Relaxed surfaces of GaCuO2 (R-3m)

Miller indices refer to the conventional cell with roughly a = 3.0 Å, c = 17.1 Å. A slab's termination, or an adsorbate's site, needn't be the most stable one. Unless it was free, the lattice is the bulk crystal's, which may come from another functional.

A (01-12) slab (3 Cu, 3 Ga and 6 O atoms), relaxed in r2SCAN:
12
Lattice="2.9659 0 0 0 5.9672 0 0 0 20.1229" pbc="T T F"
O 0 0.495 7.106
Cu 0 2.266 7.65
Ga 1.483 5.438 7.677
O 0 4.09 8.046
O 1.483 5.697 9.605
Cu 1.483 1.509 10.061
Ga 0 4.493 10.061
O 1.483 3.289 10.518
O 0 4.896 12.077
Ga 1.483 3.548 12.446
Cu 0 0.752 12.473
O 0 2.524 13.017

A (01-12) slab with CO added as an adsorbate (1 C, 6 Cu, 6 Ga and 13 O atoms), relaxed in r2SCAN with the first 14 atoms held:
26
Lattice="5.9317 0 0 0 5.9672 0 0 0 20.1229" pbc="T T F"
O 0 0.495 5.856
O 2.966 0.495 5.856
Cu 0 2.266 6.4
Cu 2.966 2.266 6.4
Ga 1.483 5.438 6.427
Ga 4.449 5.438 6.427
O 0 4.09 6.796
O 2.966 4.09 6.796
O 1.483 5.697 8.355
O 4.449 5.697 8.355
Cu 1.483 1.509 8.811
Cu 4.449 1.509 8.811
Ga 0 4.493 8.811
Ga 2.966 4.493 8.811
O 1.483 3.289 9.294
O 4.449 3.284 9.257
O 2.983 4.907 10.807
O 5.915 4.907 10.807
Cu 2.984 0.759 11.214
Cu 5.913 0.759 11.215
Ga 4.449 3.544 11.174
Ga 1.483 3.599 11.252
O 2.972 2.525 11.769
O 5.926 2.525 11.768
C 1.483 4.577 13.426
O 1.484 4.86 14.515

A (01-12) slab with CO added as an adsorbate (1 C, 6 Cu, 6 Ga and 13 O atoms), relaxed in r2SCAN with the first 14 atoms held:
26
Lattice="5.9317 0 0 0 5.9672 0 0 0 20.1229" pbc="T T F"
O 0 0.495 5.856
O 2.966 0.495 5.856
Cu 0 2.266 6.4
Cu 2.966 2.266 6.4
Ga 1.483 5.438 6.427
Ga 4.449 5.438 6.427
O 0 4.09 6.796
O 2.966 4.09 6.796
O 1.483 5.697 8.355
O 4.449 5.697 8.355
Cu 1.483 1.509 8.811
Cu 4.449 1.509 8.811
Ga 0 4.493 8.811
Ga 2.966 4.493 8.811
O 1.486 3.281 9.255
O 4.448 3.279 9.257
O 2.966 4.872 10.831
O 5.928 4.861 10.827
Cu 2.956 0.715 11.241
Ga 1.468 3.517 11.182
Ga 4.476 3.502 11.184
O 0.012 2.458 11.737
O 2.97 2.489 11.75
Cu 0.351 0.533 11.983
C 0.998 0.173 13.632
O 1.461 0.094 14.669

A (01-12) slab with CO added as an adsorbate (1 C, 6 Cu, 6 Ga and 13 O atoms), relaxed in r2SCAN with the first 14 atoms held:
26
Lattice="5.9317 0 0 0 5.9672 0 0 0 20.1229" pbc="T T F"
O 0 0.495 5.856
O 2.966 0.495 5.856
Cu 0 2.266 6.4
Cu 2.966 2.266 6.4
Ga 1.483 5.438 6.427
Ga 4.449 5.438 6.427
O 0 4.09 6.796
O 2.966 4.09 6.796
O 1.483 5.697 8.355
O 4.449 5.697 8.355
Cu 1.483 1.509 8.811
Cu 4.449 1.509 8.811
Ga 0 4.493 8.811
Ga 2.966 4.493 8.811
O 1.483 3.285 9.272
O 4.449 3.281 9.263
O 2.971 4.898 10.805
O 5.925 4.899 10.806
Ga 1.482 3.578 11.201
Ga 4.447 3.556 11.189
Cu 0.041 0.742 11.332
Cu 2.916 0.741 11.343
O 2.965 2.55 11.78
O 5.93 2.548 11.776
C 1.489 0.36 13.044
O 1.483 0.856 14.072

A (01-12) slab (6 Cu, 6 Ga and 12 O atoms), relaxed in HSE06+D4 with the first 14 atoms held:
24
Lattice="5.9317 0 0 0 5.9672 0 0 0 20.1229" pbc="T T F"
O 0 0.495 5.856
O 2.966 0.495 5.856
Cu 0 2.266 6.4
Cu 2.966 2.266 6.4
Ga 1.483 5.438 6.427
Ga 4.449 5.438 6.427
O 0 4.09 6.796
O 2.966 4.09 6.796
O 1.483 5.697 8.355
O 4.449 5.697 8.355
Cu 1.483 1.509 8.811
Cu 4.449 1.509 8.811
Ga 0 4.493 8.811
Ga 2.966 4.493 8.811
O 1.483 3.289 9.253
O 4.449 3.289 9.253
O 0 4.87 10.818
O 2.966 4.87 10.818
Ga 1.483 3.528 11.172
Ga 4.449 3.528 11.172
Cu 0 0.718 11.255
Cu 2.966 0.718 11.255
O 0 2.509 11.74
O 2.966 2.509 11.74

A (01-12) slab with CO added as an adsorbate (1 C, 6 Cu, 6 Ga and 13 O atoms), relaxed in HSE06+D4 with the first 14 atoms held:
26
Lattice="5.9317 0 0 0 5.9672 0 0 0 20.1229" pbc="T T F"
O 0 0.495 5.856
O 2.966 0.495 5.856
Cu 0 2.266 6.4
Cu 2.966 2.266 6.4
Ga 1.483 5.438 6.427
Ga 4.449 5.438 6.427
O 0 4.09 6.796
O 2.966 4.09 6.796
O 1.483 5.697 8.355
O 4.449 5.697 8.355
Cu 1.483 1.509 8.811
Cu 4.449 1.509 8.811
Ga 0 4.493 8.811
Ga 2.966 4.493 8.811
O 4.449 3.285 9.242
O 1.483 3.29 9.272
O 2.979 4.88 10.805
O 5.918 4.88 10.805
Cu 2.98 0.727 11.241
Cu 5.918 0.727 11.241
Ga 4.449 3.523 11.151
Ga 1.483 3.567 11.212
O 2.971 2.51 11.742
O 5.926 2.51 11.742
C 1.483 4.524 13.49
O 1.483 4.818 14.57
